Relaxed crystal structures

K2CoPdF6 (R32), relaxed in r2SCAN+U:
{"group": "R32", "cell": {"a": 5.876, "c": 57.748}, "sites": [["K", "3a", 0, 0, 0], ["K", "3b", 0, 0, 0.5], ["K", "6c", 0, 0, 0.1265], ["K", "6c", 0, 0, 0.2475], ["K", "6c", 0, 0, 0.3772], ["Pd", "6c", 0, 0, 0.0659], ["Pd", "6c", 0, 0, 0.3114], ["Co", "6c", 0, 0, 0.1865], ["Co", "6c", 0, 0, 0.4409], ["F", "9d", 0.5396, 0, 0], ["F", "9e", 0.5205, 0, 0.5], ["F", "18f", 0.4774, 0.0009, 0.127], ["F", "18f", 0.5244, -0.0122, 0.246], ["F", "18f", 0.4638, 0.0002, 0.3771]]}

K2CoPdF6 (P-1), relaxed in r2SCAN+U:
{"group": "P-1", "cell": {"a": 5.513, "b": 5.55, "c": 6.128, "alpha": 116.1, "beta": 115.78, "gamma": 90.22}, "sites": [["K", "2i", 0.2519, 0.7499, 0.4981], ["Co", "1a", 0, 0, 0], ["Pd", "1e", 0.5, 0.5, 0], ["F", "2i", 0.1794, 0.3137, 0.9832], ["F", "2i", 0.2004, 0.2127, 0.4066], ["F", "2i", 0.3289, 0.8171, 0.0163]]}
